Relaxed structures from a DFT study of an adlayer of CH3 on Mo(110)

They can include metastable forms and reference structures, such as a clean host or a free molecule. Learned potentials proposed many of the starting structures, and made any amorphous part.

A slab (C8H24Mo64), relaxed in rev-vdW-DF2 with the first 32 atoms held:
96
Lattice="10.9074 0 0 -3.6358 10.2836 0 0 0 25" pbc="T T F"
Mo 0 0 6
Mo 2.727 0 6
Mo 5.454 0 6
Mo 8.181 0 6
Mo -0.909 2.571 6
Mo 1.818 2.571 6
Mo 4.545 2.571 6
Mo 7.272 2.571 6
Mo -1.818 5.142 6
Mo 0.909 5.142 6
Mo 3.636 5.142 6
Mo 6.363 5.142 6
Mo -2.727 7.713 6
Mo 0 7.713 6
Mo 2.727 7.713 6
Mo 5.454 7.713 6
Mo 0.909 1.285 8.226
Mo 3.636 1.285 8.226
Mo 6.363 1.285 8.226
Mo 9.089 1.285 8.226
Mo 0 3.856 8.226
Mo 2.727 3.856 8.226
Mo 5.454 3.856 8.226
Mo 8.181 3.856 8.226
Mo -0.909 6.427 8.226
Mo 1.818 6.427 8.226
Mo 4.545 6.427 8.226
Mo 7.272 6.427 8.226
Mo -1.818 8.998 8.226
Mo 0.909 8.998 8.226
Mo 3.636 8.998 8.226
Mo 6.363 8.998 8.226
Mo 2.72 0.019 10.446
Mo 8.191 0.003 10.441
Mo 7.266 2.562 10.447
Mo 7.264 10.274 10.449
Mo 5.444 0.013 10.476
Mo 1.826 2.542 10.455
Mo -0.903 2.576 10.453
Mo 4.553 2.581 10.468
Mo 3.607 5.144 10.473
Mo 9.09 5.134 10.461
Mo 0.893 5.15 10.481
Mo 6.368 5.155 10.454
Mo -2.698 7.71 10.462
Mo 0.014 7.704 10.488
Mo 2.722 7.722 10.468
Mo 5.444 7.711 10.466
Mo 9.057 1.247 12.609
Mo 0.942 1.31 12.613
Mo 6.366 1.313 12.592
Mo -0.012 3.831 12.588
Mo 5.461 3.804 12.623
Mo 2.711 3.939 12.609
Mo 8.207 3.87 12.612
Mo 4.604 6.43 12.647
Mo 7.18 6.406 12.626
Mo -1.859 8.93 12.61
Mo 6.359 9.019 12.596
Mo 0.904 9.057 12.563
Mo -0.955 6.447 12.748
Mo 3.616 8.994 12.658
Mo 3.57 1.295 12.762
Mo 1.856 6.407 12.771
C 5.387 2.149 14.444
C -1.196 4.46 14.407
C 1.982 8.335 14.408
C 5.455 9.965 14.456
C 2.189 1.322 14.646
C 5.774 6.22 14.603
C -1.465 7.715 14.644
H 9.165 0.78 14.73
H 1.059 1.213 14.715
H 8.708 4.04 14.727
H 2.806 4.098 14.719
C 2.416 5.157 14.652
H -1.828 8.786 14.718
H 5.454 3.203 14.819
H 6.866 6.418 14.793
H 1.186 9.035 14.783
H 6.252 1.625 14.922
H 4.476 1.73 14.914
H -0.448 3.775 14.881
H -1.11 5.427 14.934
H 1.761 7.357 14.884
H 2.919 8.682 14.895
H 6.325 9.503 14.978
H 4.547 9.613 14.977
H 5.574 5.275 15.134
H 5.265 7.04 15.146
H 2.557 0.45 15.214
H 2.382 2.227 15.242
H 1.487 5.142 15.248
H 3.184 5.717 15.208
H -2.231 7.177 15.225
H -0.53 7.711 15.227

A slab (C8H24Mo64), relaxed in rev-vdW-DF2 with the first 32 atoms held:
96
Lattice="10.9074 0 0 -3.6358 10.2836 0 0 0 25" pbc="T T F"
Mo 0 0 6
Mo 2.727 0 6
Mo 5.454 0 6
Mo 8.181 0 6
Mo -0.909 2.571 6
Mo 1.818 2.571 6
Mo 4.545 2.571 6
Mo 7.272 2.571 6
Mo -1.818 5.142 6
Mo 0.909 5.142 6
Mo 3.636 5.142 6
Mo 6.363 5.142 6
Mo -2.727 7.713 6
Mo 0 7.713 6
Mo 2.727 7.713 6
Mo 5.454 7.713 6
Mo 0.909 1.285 8.226
Mo 3.636 1.285 8.226
Mo 6.363 1.285 8.226
Mo 9.089 1.285 8.226
Mo 0 3.856 8.226
Mo 2.727 3.856 8.226
Mo 5.454 3.856 8.226
Mo 8.181 3.856 8.226
Mo -0.909 6.427 8.226
Mo 1.818 6.427 8.226
Mo 4.545 6.427 8.226
Mo 7.272 6.427 8.226
Mo -1.818 8.998 8.226
Mo 0.909 8.998 8.226
Mo 3.636 8.998 8.226
Mo 6.363 8.998 8.226
Mo 2.706 0.017 10.44
Mo 7.274 2.565 10.43
Mo 5.437 0.021 10.488
Mo 8.174 0.014 10.466
Mo 1.832 2.536 10.462
Mo -0.899 2.571 10.454
Mo 4.556 2.563 10.456
Mo -1.81 5.131 10.457
Mo 0.902 5.144 10.481
Mo 3.619 5.146 10.475
Mo 6.376 5.137 10.457
Mo -2.701 7.708 10.452
Mo 0.014 7.699 10.483
Mo 2.713 7.73 10.454
Mo 5.446 7.721 10.464
Mo 7.255 10.279 10.455
Mo 0.885 9.032 12.542
Mo 9.039 1.241 12.617
Mo 0.951 1.299 12.627
Mo 6.303 1.338 12.634
Mo 0.002 3.822 12.586
Mo 8.247 3.836 12.611
Mo 2.752 3.912 12.602
Mo 5.533 3.917 12.601
Mo 7.203 6.423 12.603
Mo 4.559 6.454 12.599
Mo -1.867 8.935 12.602
Mo 6.352 8.991 12.613
Mo -0.966 6.427 12.742
Mo 3.617 8.955 12.684
Mo 3.628 1.31 12.824
Mo 1.852 6.391 12.774
C -1.196 4.449 14.414
C 5.747 5.622 14.38
C 1.928 8.273 14.398
C 5.363 9.934 14.43
C 2.358 5.09 14.647
C -1.529 7.681 14.63
H 9.096 0.743 14.725
H 1.039 1.299 14.731
C 2.175 1.312 14.663
C 5.096 1.399 14.669
H 8.712 4.016 14.729
H 2.841 4.067 14.701
H 5.691 4.558 14.746
H 6.748 5.99 14.739
H -1.845 8.766 14.711
H 6.229 1.377 14.755
H 1.721 7.271 14.835
H 1.087 8.911 14.77
H -0.447 3.767 14.887
H -1.119 5.414 14.945
H 2.831 8.634 14.933
H 4.444 9.596 14.946
H 5.015 6.186 14.996
H 6.215 9.435 14.952
H 2.483 0.421 15.232
H 4.814 2.325 15.196
H 1.424 4.988 15.222
H 3.062 5.69 15.244
H -2.333 7.167 15.18
H -0.609 7.632 15.238
H 4.781 0.546 15.288
H 2.442 2.2 15.256

A slab (C8H24Mo64), relaxed in rev-vdW-DF2 with the first 32 atoms held:
96
Lattice="10.9074 0 0 -3.6358 10.2836 0 0 0 25" pbc="T T F"
Mo 0 0 6
Mo 2.727 0 6
Mo 5.454 0 6
Mo 8.181 0 6
Mo -0.909 2.571 6
Mo 1.818 2.571 6
Mo 4.545 2.571 6
Mo 7.272 2.571 6
Mo -1.818 5.142 6
Mo 0.909 5.142 6
Mo 3.636 5.142 6
Mo 6.363 5.142 6
Mo -2.727 7.713 6
Mo 0 7.713 6
Mo 2.727 7.713 6
Mo 5.454 7.713 6
Mo 0.909 1.285 8.226
Mo 3.636 1.285 8.226
Mo 6.363 1.285 8.226
Mo 9.089 1.285 8.226
Mo 0 3.856 8.226
Mo 2.727 3.856 8.226
Mo 5.454 3.856 8.226
Mo 8.181 3.856 8.226
Mo -0.909 6.427 8.226
Mo 1.818 6.427 8.226
Mo 4.545 6.427 8.226
Mo 7.272 6.427 8.226
Mo -1.818 8.998 8.226
Mo 0.909 8.998 8.226
Mo 3.636 8.998 8.226
Mo 6.363 8.998 8.226
Mo 2.717 0.019 10.439
Mo 0.93 5.138 10.437
Mo -2.718 7.715 10.445
Mo 5.444 0.017 10.48
Mo 1.822 2.543 10.466
Mo -0.901 2.567 10.46
Mo 4.553 2.576 10.476
Mo 7.274 2.574 10.478
Mo -1.817 5.143 10.467
Mo 3.62 5.143 10.49
Mo 6.358 5.152 10.455
Mo 0.018 7.706 10.47
Mo 2.713 7.728 10.458
Mo 5.449 7.708 10.475
Mo 4.554 10.281 10.457
Mo 7.253 10.274 10.453
Mo 0.957 1.26 12.615
Mo 6.362 1.312 12.588
Mo -0.055 3.817 12.608
Mo 2.703 3.908 12.599
Mo 8.189 3.854 12.615
Mo -0.879 6.403 12.581
Mo 4.575 6.44 12.583
Mo -1.863 8.933 12.596
Mo 0.895 9.038 12.557
Mo 6.341 9.016 12.589
Mo 9.09 1.265 12.681
Mo 5.498 3.83 12.702
Mo 7.261 6.398 12.68
Mo 3.611 8.989 12.692
Mo 3.57 1.283 12.784
Mo 1.823 6.383 12.785
C -1.824 7.35 14.434
C 1.854 8.29 14.445
C 5.353 1.991 14.472
C 9.375 3.26 14.461
C 5.64 5.797 14.476
C 5.356 9.736 14.479
H 1.018 1.191 14.712
C 2.153 1.274 14.66
H -0.523 3.677 14.748
H 2.771 4.045 14.699
C 2.314 5.081 14.652
H -1.728 8.438 14.724
H 1.002 8.931 14.803
H 9.066 0.46 14.937
H 6.215 1.391 14.868
H 4.445 1.498 14.883
H 5.468 4.806 14.941
H 6.616 6.133 14.889
H 4.891 6.484 14.936
H -0.934 6.86 14.9
H 1.64 7.281 14.865
H 6.219 9.159 14.902
H 4.45 9.284 14.932
H 9.321 2.287 14.982
H 5.414 2.965 14.997
H 8.643 3.928 14.976
H 8.21 6.991 15.003
H 2.739 8.652 15.002
H 2.488 0.382 15.219
H 1.371 4.99 15.216
H 2.359 2.166 15.272
H 3.026 5.661 15.259

A slab (C10H30Mo64), relaxed in rev-vdW-DF2 with the first 32 atoms held:
104
Lattice="10.9074 0 0 -3.6358 10.2836 0 0 0 25" pbc="T T F"
Mo 0 0 6
Mo 2.727 0 6
Mo 5.454 0 6
Mo 8.181 0 6
Mo -0.909 2.571 6
Mo 1.818 2.571 6
Mo 4.545 2.571 6
Mo 7.272 2.571 6
Mo -1.818 5.142 6
Mo 0.909 5.142 6
Mo 3.636 5.142 6
Mo 6.363 5.142 6
Mo -2.727 7.713 6
Mo 0 7.713 6
Mo 2.727 7.713 6
Mo 5.454 7.713 6
Mo 0.909 1.285 8.226
Mo 3.636 1.285 8.226
Mo 6.363 1.285 8.226
Mo 9.089 1.285 8.226
Mo 0 3.856 8.226
Mo 2.727 3.856 8.226
Mo 5.454 3.856 8.226
Mo 8.181 3.856 8.226
Mo -0.909 6.427 8.226
Mo 1.818 6.427 8.226
Mo 4.545 6.427 8.226
Mo 7.272 6.427 8.226
Mo -1.818 8.998 8.226
Mo 0.909 8.998 8.226
Mo 3.636 8.998 8.226
Mo 6.363 8.998 8.226
Mo 4.549 2.564 10.441
Mo 6.356 5.144 10.44
Mo -2.712 7.716 10.44
Mo -0.924 10.272 10.445
Mo 0.022 0.013 10.456
Mo 8.171 0.004 10.486
Mo -0.91 2.583 10.45
Mo 1.81 2.582 10.459
Mo 7.247 2.561 10.475
Mo -1.812 5.126 10.457
Mo 0.908 5.13 10.45
Mo 3.658 5.151 10.477
Mo -0.026 7.698 10.454
Mo 2.731 7.711 10.491
Mo 5.46 7.729 10.473
Mo 1.812 10.265 10.48
Mo 7.213 6.371 12.546
Mo 0.839 1.205 12.624
Mo 3.703 1.321 12.552
Mo 9.096 1.263 12.588
Mo 2.617 3.788 12.583
Mo 8.286 3.913 12.591
Mo 1.808 6.45 12.586
Mo -0.848 6.507 12.62
Mo 6.308 8.917 12.613
Mo 6.433 1.399 12.735
Mo 5.455 3.857 12.687
Mo 4.47 6.309 12.736
Mo -1.816 9.005 12.738
Mo 3.657 8.993 12.725
Mo 0.985 9.066 12.651
Mo -0.003 3.854 12.757
C 4.932 2.15 14.42
C 5.968 5.58 14.424
C 1.225 0.026 14.623
C 7.839 1.477 14.595
H 3.92 1.645 14.588
C 1.381 3.531 14.619
C -1.394 4.152 14.625
H 6.993 6.06 14.583
C 3.023 6.199 14.588
C -1.181 7.712 14.615
H 0.499 0.883 14.722
H 8.959 1.377 14.707
H 2.501 3.413 14.684
H 8.394 4.274 14.693
H 1.895 6.223 14.674
H -0.493 6.827 14.72
H 6.362 8.364 14.684
C 5.315 8.788 14.65
C 1.957 9.123 14.669
H 4.744 3.176 14.809
H 6.132 4.556 14.831
H 3.029 9.155 14.95
H 7.611 2.424 15.101
H 1.028 2.635 15.146
H 3.289 5.259 15.087
H -0.609 8.485 15.147
H 1.52 10.027 15.117
H 2.131 0.293 15.191
H 7.446 0.66 15.214
H 5.567 1.675 15.181
H -1.037 5.047 15.151
H 5.348 6.086 15.178
H 3.325 7.024 15.244
H -2.088 7.489 15.2
H 4.763 8.019 15.199
H 1.552 8.249 15.198
H -2.945 9.53 15.183
H 9.742 3.281 15.257
H 1.151 4.397 15.256
H 5.33 9.693 15.267

A slab (C10H30Mo64), relaxed in rev-vdW-DF2 with the first 32 atoms held:
104
Lattice="10.9074 0 0 -3.6358 10.2836 0 0 0 25" pbc="T T F"
Mo 0 0 6
Mo 2.727 0 6
Mo 5.454 0 6
Mo 8.181 0 6
Mo -0.909 2.571 6
Mo 1.818 2.571 6
Mo 4.545 2.571 6
Mo 7.272 2.571 6
Mo -1.818 5.142 6
Mo 0.909 5.142 6
Mo 3.636 5.142 6
Mo 6.363 5.142 6
Mo -2.727 7.713 6
Mo 0 7.713 6
Mo 2.727 7.713 6
Mo 5.454 7.713 6
Mo 0.909 1.285 8.226
Mo 3.636 1.285 8.226
Mo 6.363 1.285 8.226
Mo 9.089 1.285 8.226
Mo 0 3.856 8.226
Mo 2.727 3.856 8.226
Mo 5.454 3.856 8.226
Mo 8.181 3.856 8.226
Mo -0.909 6.427 8.226
Mo 1.818 6.427 8.226
Mo 4.545 6.427 8.226
Mo 7.272 6.427 8.226
Mo -1.818 8.998 8.226
Mo 0.909 8.998 8.226
Mo 3.636 8.998 8.226
Mo 6.363 8.998 8.226
Mo 4.55 2.566 10.44
Mo 6.356 5.145 10.44
Mo -2.711 7.716 10.44
Mo -0.924 10.273 10.446
Mo 0.023 0.014 10.456
Mo 8.171 0.005 10.486
Mo -0.91 2.583 10.45
Mo 1.81 2.583 10.459
Mo 7.247 2.563 10.475
Mo -1.811 5.127 10.457
Mo 0.909 5.131 10.45
Mo 3.658 5.152 10.477
Mo -0.026 7.699 10.454
Mo 2.731 7.713 10.491
Mo 5.46 7.73 10.473
Mo 1.812 10.266 10.479
Mo 7.216 6.374 12.547
Mo 0.841 1.207 12.622
Mo 3.703 1.325 12.55
Mo 9.097 1.265 12.587
Mo 2.618 3.79 12.584
Mo 8.287 3.916 12.59
Mo -0.845 6.508 12.62
Mo 1.809 6.454 12.586
Mo 6.312 8.92 12.61
Mo 6.433 1.401 12.733
Mo 5.455 3.862 12.688
Mo 4.471 6.313 12.737
Mo -1.815 9.007 12.74
Mo 3.661 8.995 12.726
Mo 0.984 9.069 12.651
Mo -0.002 3.856 12.758
C 4.933 2.154 14.417
C 5.971 5.583 14.424
C 1.234 0.037 14.623
C 7.839 1.482 14.594
H 3.921 1.65 14.587
C 1.383 3.545 14.621
C -1.392 4.151 14.625
H 6.997 6.064 14.583
C 3.028 6.212 14.589
C -1.184 7.715 14.616
C 5.311 8.793 14.645
H 0.515 0.899 14.72
H 8.958 1.378 14.707
H 2.503 3.425 14.687
H 8.396 4.276 14.693
H 1.9 6.24 14.673
H -0.506 6.821 14.72
H 6.37 8.396 14.679
C 1.958 9.131 14.668
H 4.745 3.181 14.804
H 6.136 4.559 14.828
H 3.031 9.152 14.948
H 7.611 2.43 15.098
H 1.028 2.652 15.15
H 3.292 5.273 15.091
H 1.531 10.037 15.12
H 2.144 0.301 15.186
H 7.443 0.666 15.213
H 5.569 1.681 15.179
H -1.034 5.044 15.153
H 5.352 6.086 15.18
H 3.33 7.039 15.242
H -2.093 7.5 15.2
H 4.781 8.007 15.193
H 1.547 8.259 15.197
H -0.604 8.481 15.151
H -2.939 9.549 15.19
H 9.743 3.278 15.254
H 1.156 4.414 15.255
H 5.304 9.695 15.265

A slab (C10H30Mo64), relaxed in rev-vdW-DF2 with the first 32 atoms held:
104
Lattice="10.9074 0 0 -3.6358 10.2836 0 0 0 25" pbc="T T F"
Mo 0 0 6
Mo 2.727 0 6
Mo 5.454 0 6
Mo 8.181 0 6
Mo -0.909 2.571 6
Mo 1.818 2.571 6
Mo 4.545 2.571 6
Mo 7.272 2.571 6
Mo -1.818 5.142 6
Mo 0.909 5.142 6
Mo 3.636 5.142 6
Mo 6.363 5.142 6
Mo -2.727 7.713 6
Mo 0 7.713 6
Mo 2.727 7.713 6
Mo 5.454 7.713 6
Mo 0.909 1.285 8.226
Mo 3.636 1.285 8.226
Mo 6.363 1.285 8.226
Mo 9.089 1.285 8.226
Mo 0 3.856 8.226
Mo 2.727 3.856 8.226
Mo 5.454 3.856 8.226
Mo 8.181 3.856 8.226
Mo -0.909 6.427 8.226
Mo 1.818 6.427 8.226
Mo 4.545 6.427 8.226
Mo 7.272 6.427 8.226
Mo -1.818 8.998 8.226
Mo 0.909 8.998 8.226
Mo 3.636 8.998 8.226
Mo 6.363 8.998 8.226
Mo 5.432 0.001 10.441
Mo 8.191 0.019 10.444
Mo 7.27 2.552 10.435
Mo -2.692 7.7 10.439
Mo 5.439 7.686 10.447
Mo -3.627 10.282 10.434
Mo 2.72 0.039 10.471
Mo -0.872 2.568 10.514
Mo 1.837 2.572 10.485
Mo 4.551 2.581 10.454
Mo -1.813 5.146 10.473
Mo 3.63 5.142 10.473
Mo 0.868 5.157 10.505
Mo 6.359 5.163 10.454
Mo -0.005 7.694 10.458
Mo 2.737 7.703 10.459
Mo 5.46 3.814 12.548
Mo 8.181 3.893 12.535
Mo 6.404 9.021 12.52
Mo 6.455 1.282 12.602
Mo 2.769 3.89 12.584
Mo 1.786 6.367 12.61
Mo 7.171 6.446 12.613
Mo -1.795 8.922 12.555
Mo 3.596 8.939 12.583
Mo 0.935 9.059 12.576
Mo 3.698 1.222 12.714
Mo 9.037 1.202 12.717
Mo -0.045 3.786 12.723
Mo 0.842 1.326 12.77
Mo 4.579 6.544 12.804
Mo -0.83 6.499 13.005
C 10.35 0.127 14.381
C 4.038 3.282 14.402
C -1.515 4.542 14.397
C 4.225 0.023 14.617
C 7.59 1.364 14.634
H 8.339 4.157 14.585
C 3.894 7.987 14.645
H -2.012 8.939 14.59
H 6.611 9.302 14.595
H 0.503 0.315 14.693
C 0.908 2.686 14.681
H 5.09 3.591 14.672
H -1.612 5.606 14.745
H 1.894 5.966 14.659
C 6.129 6.199 14.659
C 0.859 6.431 14.722
C -1.69 7.854 14.696
H 3.091 8.775 14.694
H 0.829 9.207 14.689
H 6.572 1.814 14.766
H 3.924 2.3 14.896
H 1.219 3.721 14.909
H 5.129 5.801 14.939
H 1.79 2.085 14.972
H 3.396 3.989 14.969
H 6.807 5.38 14.955
H 8.237 2.123 15.102
H 3.284 0.095 15.193
H 7.629 0.448 15.244
H 5.03 0.494 15.201
H 9.752 0.611 15.166
H -0.933 4.064 15.199
H 3.437 7.169 15.219
H -2.568 7.404 15.184
H 4.756 8.361 15.216
H 6.305 7.063 15.319
H 0.987 7.369 15.281
H 0.09 2.425 15.37
H 0.357 5.721 15.393
H -0.897 7.943 15.452

A slab (C10H30Mo64), relaxed in rev-vdW-DF2 with the first 32 atoms held:
104
Lattice="10.9074 0 0 -3.6358 10.2836 0 0 0 25" pbc="T T F"
Mo 0 0 6
Mo 2.727 0 6
Mo 5.454 0 6
Mo 8.181 0 6
Mo -0.909 2.571 6
Mo 1.818 2.571 6
Mo 4.545 2.571 6
Mo 7.272 2.571 6
Mo -1.818 5.142 6
Mo 0.909 5.142 6
Mo 3.636 5.142 6
Mo 6.363 5.142 6
Mo -2.727 7.713 6
Mo 0 7.713 6
Mo 2.727 7.713 6
Mo 5.454 7.713 6
Mo 0.909 1.285 8.226
Mo 3.636 1.285 8.226
Mo 6.363 1.285 8.226
Mo 9.089 1.285 8.226
Mo 0 3.856 8.226
Mo 2.727 3.856 8.226
Mo 5.454 3.856 8.226
Mo 8.181 3.856 8.226
Mo -0.909 6.427 8.226
Mo 1.818 6.427 8.226
Mo 4.545 6.427 8.226
Mo 7.272 6.427 8.226
Mo -1.818 8.998 8.226
Mo 0.909 8.998 8.226
Mo 3.636 8.998 8.226
Mo 6.363 8.998 8.226
Mo 1.824 2.568 10.44
Mo 3.631 5.147 10.44
Mo 5.469 7.723 10.446
Mo 7.255 10.28 10.44
Mo 5.449 0.001 10.491
Mo 8.206 0.014 10.454
Mo 4.522 2.561 10.477
Mo 7.271 2.582 10.45
Mo 9.991 2.586 10.457
Mo 6.37 5.13 10.458
Mo 9.09 5.129 10.451
Mo 0.933 5.151 10.475
Mo 0.009 7.708 10.486
Mo 2.732 7.731 10.479
Mo 8.157 7.699 10.457
Mo -0.916 10.267 10.472
Mo 0.964 1.339 12.546
Mo 9.026 1.204 12.622
Mo 6.371 1.26 12.586
Mo -0.107 3.797 12.591
Mo 5.561 3.923 12.583
Mo -0.916 6.447 12.587
Mo 4.476 6.389 12.55
Mo 7.339 6.507 12.624
Mo -1.767 9.076 12.61
Mo 3.709 1.4 12.736
Mo 2.724 3.851 12.687
Mo 1.747 6.312 12.734
Mo 3.56 8.928 12.651
Mo 0.884 9.001 12.726
Mo 6.359 8.99 12.739
Mo 8.181 3.857 12.756
C 2.211 2.127 14.423
C 3.247 5.559 14.417
C 5.153 1.506 14.589
H 1.185 1.646 14.582
C 9.57 3.554 14.625
C 6.795 4.178 14.619
H 4.258 6.064 14.587
C 0.34 6.226 14.594
C 6.955 7.679 14.625
C -0.766 9.202 14.647
C 5.719 10.28 14.617
H 8.664 0.879 14.723
H 6.282 1.481 14.674
H -0.219 3.429 14.696
H 5.674 4.291 14.684
H -0.779 6.329 14.707
H 7.691 6.832 14.723
C 2.584 8.865 14.666
H -1.822 9.604 14.679
H 2.045 3.152 14.825
H 3.436 4.531 14.803
H 1.51 8.841 14.944
H 4.887 2.446 15.089
H 9.209 2.66 15.149
H 7.144 5.075 15.145
H 0.567 5.278 15.099
H 3.011 7.958 15.118
H 5.15 9.503 15.146
H 10.261 0.221 15.204
H 4.851 0.679 15.243
H 2.829 1.625 15.181
H 2.611 6.03 15.18
H 0.736 7.042 15.214
H 6.052 7.402 15.192
H 7.479 8.464 15.187
H 2.99 9.736 15.197
H -0.231 9.985 15.193
H 7.028 3.313 15.255
H 9.342 4.425 15.257
H -0.764 8.299 15.266

A slab (C11H33Mo64), relaxed in rev-vdW-DF2 with the first 32 atoms held:
108
Lattice="10.9074 0 0 -3.6358 10.2836 0 0 0 25" pbc="T T F"
Mo 0 0 6
Mo 2.727 0 6
Mo 5.454 0 6
Mo 8.181 0 6
Mo -0.909 2.571 6
Mo 1.818 2.571 6
Mo 4.545 2.571 6
Mo 7.272 2.571 6
Mo -1.818 5.142 6
Mo 0.909 5.142 6
Mo 3.636 5.142 6
Mo 6.363 5.142 6
Mo -2.727 7.713 6
Mo 0 7.713 6
Mo 2.727 7.713 6
Mo 5.454 7.713 6
Mo 0.909 1.285 8.226
Mo 3.636 1.285 8.226
Mo 6.363 1.285 8.226
Mo 9.089 1.285 8.226
Mo 0 3.856 8.226
Mo 2.727 3.856 8.226
Mo 5.454 3.856 8.226
Mo 8.181 3.856 8.226
Mo -0.909 6.427 8.226
Mo 1.818 6.427 8.226
Mo 4.545 6.427 8.226
Mo 7.272 6.427 8.226
Mo -1.818 8.998 8.226
Mo 0.909 8.998 8.226
Mo 3.636 8.998 8.226
Mo 6.363 8.998 8.226
Mo 2.736 0.005 10.411
Mo 1.806 2.564 10.434
Mo 0.912 5.149 10.445
Mo 9.058 5.143 10.426
Mo -0.033 7.71 10.444
Mo 8.171 7.718 10.435
Mo 1.843 10.267 10.426
Mo 4.561 2.603 10.461
Mo 7.295 2.571 10.502
Mo 9.993 2.568 10.462
Mo 3.653 5.131 10.46
Mo 6.369 5.138 10.486
Mo 2.747 7.718 10.469
Mo 5.445 7.725 10.499
Mo 4.564 10.251 10.467
Mo 7.261 10.269 10.537
Mo 3.637 1.241 12.498
Mo 6.406 1.271 12.538
Mo 0.005 3.893 12.477
Mo 0.977 9.024 12.538
Mo 1.732 6.365 12.591
Mo 7.272 6.369 12.552
Mo -0.843 6.488 12.636
Mo 4.511 6.463 12.61
Mo 1.011 1.35 12.678
Mo 2.761 3.877 12.699
Mo 8.218 3.915 12.741
Mo -1.831 9.031 12.73
Mo 6.435 9.052 12.713
Mo 9.096 1.298 12.786
Mo 5.36 3.706 12.803
Mo 3.54 8.884 12.816
C 1.058 3.129 14.336
C 2.399 0.432 14.371
H 3.337 1.017 14.594
H 6.622 1.371 14.619
C 5.834 2.169 14.568
C 8.95 2.663 14.638
C 7.542 5.252 14.613
C 0.273 6.383 14.615
C 2.032 9.173 14.623
H -0.947 9.667 14.63
H 1.023 9.655 14.633
H 0.714 2.135 14.702
H 0.278 3.82 14.715
H 9.104 3.764 14.713
C 3.986 4.183 14.694
H 6.814 6.093 14.672
C 4.126 7.33 14.688
C -2.949 8.417 14.669
C 5.653 10.248 14.658
H 1.371 6.194 14.772
H 5.746 9.158 14.801
H 1.953 3.347 14.93
H 3.215 4.938 14.912
H 5.056 6.773 14.926
H -2.124 7.736 14.947
H 7.064 7.833 14.924
H 4.916 4.69 15.008
H 8.314 0.189 15.115
H 4.954 1.762 15.08
H 9.864 2.3 15.11
H 0.074 7.328 15.146
H 1.728 0.711 15.198
H 6.258 2.93 15.236
H 7.024 4.482 15.199
H -0.199 5.568 15.19
H 8.422 5.56 15.202
H 3.301 6.838 15.22
H 1.951 8.272 15.238
H 4.262 8.294 15.19
H 2.625 9.902 15.193
H 10.07 0.39 15.305
H 8.128 2.42 15.322
H 3.843 3.335 15.379
H -2.944 9.265 15.366

A slab (C11H33Mo64), relaxed in rev-vdW-DF2 with the first 32 atoms held:
108
Lattice="10.9074 0 0 -3.6358 10.2836 0 0 0 25" pbc="T T F"
Mo 0 0 6
Mo 2.727 0 6
Mo 5.454 0 6
Mo 8.181 0 6
Mo -0.909 2.571 6
Mo 1.818 2.571 6
Mo 4.545 2.571 6
Mo 7.272 2.571 6
Mo -1.818 5.142 6
Mo 0.909 5.142 6
Mo 3.636 5.142 6
Mo 6.363 5.142 6
Mo -2.727 7.713 6
Mo 0 7.713 6
Mo 2.727 7.713 6
Mo 5.454 7.713 6
Mo 0.909 1.285 8.226
Mo 3.636 1.285 8.226
Mo 6.363 1.285 8.226
Mo 9.089 1.285 8.226
Mo 0 3.856 8.226
Mo 2.727 3.856 8.226
Mo 5.454 3.856 8.226
Mo 8.181 3.856 8.226
Mo -0.909 6.427 8.226
Mo 1.818 6.427 8.226
Mo 4.545 6.427 8.226
Mo 7.272 6.427 8.226
Mo -1.818 8.998 8.226
Mo 0.909 8.998 8.226
Mo 3.636 8.998 8.226
Mo 6.363 8.998 8.226
Mo 5.441 0 10.437
Mo 8.205 0 10.443
Mo 1.837 2.562 10.449
Mo 9.072 5.132 10.447
Mo 0.93 5.16 10.432
Mo 0.002 7.7 10.428
Mo 8.158 7.723 10.442
Mo 2.765 0.006 10.48
Mo 4.551 2.56 10.456
Mo 7.269 2.577 10.468
Mo 9.985 2.594 10.451
Mo 3.643 5.141 10.5
Mo 6.359 5.119 10.522
Mo 2.719 7.726 10.489
Mo 5.437 7.721 10.463
Mo 7.262 10.267 10.457
Mo 6.429 1.303 12.501
Mo -0.891 6.439 12.521
Mo 9.144 1.213 12.595
Mo 0.976 1.342 12.567
Mo -0.073 3.815 12.564
Mo 2.728 3.87 12.552
Mo 7.227 6.437 12.555
Mo -1.894 8.95 12.576
Mo 3.631 8.963 12.562
Mo 5.455 3.86 12.749
Mo 1.748 6.375 12.713
Mo 0.849 9.029 12.734
Mo 3.568 1.228 12.784
Mo 4.546 6.466 12.771
Mo 6.451 9.087 12.794
Mo 8.258 3.975 12.95
C 6.595 2.655 14.404
C 0.492 7.282 14.4
H 6.737 1.536 14.516
C 1.947 4.949 14.524
C 4.612 0.05 14.65
C 2.141 1.454 14.632
H -0.042 3.192 14.56
H 2.401 3.933 14.631
C 7.935 5.607 14.601
H 7.11 6.374 14.632
H -0.42 6.671 14.643
C 3.939 7.902 14.625
H 0.134 8.325 14.575
C -2.953 8.829 14.639
C 9.397 0.334 14.668
H 1.046 1.694 14.686
C -1.093 3.584 14.675
C 4.918 4.916 14.678
H -1.937 8.36 14.697
H 3.657 8.994 14.677
H 4.557 1.161 14.752
H 7.568 3.018 14.801
H 4.381 5.866 14.856
H 8.42 0.765 14.958
H 0.966 4.856 14.996
H -2.089 6.09 15.039
H 5.693 9.584 15.038
H 2.007 10.1 14.956
H 2.257 0.534 15.214
H 2.589 2.267 15.223
H 5.878 2.885 15.205
H 4.261 4.176 15.157
H 2.568 5.557 15.194
H 3.13 7.416 15.188
H 4.854 7.847 15.237
H 7.337 8.101 15.183
H -2.918 9.739 15.243
H 10.186 0.816 15.261
H 9.384 2.755 15.252
H 5.817 4.996 15.293
H 1.146 7.097 15.266
H -1.014 4.446 15.352
H 7.584 4.889 15.355
H 0.303 9.953 15.435
